Relaxed crystal structures

CaLaGa3O7 (P21), relaxed in r2SCAN:
{"group": "P2_1", "cell": {"a": 5.274, "b": 7.948, "c": 7.948, "beta": 90.26}, "sites": [["La", "2a", -0.0006, 0, 0.4047], ["Ca", "2a", 0.0275, 0.3183, 0.0774], ["Ga", "2a", 0.4714, 0.5172, 0.902], ["Ga", "2a", 0.4949, 0.6604, 0.2599], ["Ga", "2a", 0.4631, 0.8045, 0.6152], ["O", "2a", 0.1877, 0.0156, 0.1136], ["O", "2a", 0.1958, 0.2949, 0.3915], ["O", "2a", 0.2997, 0.3274, 0.8222], ["O", "2a", 0.3089, 0.5469, 0.1032], ["O", "2a", 0.2769, 0.7338, 0.4248], ["O", "2a", 0.2993, 0.0081, 0.634], ["O", "2a", 0.3033, 0.6784, 0.7757]]}
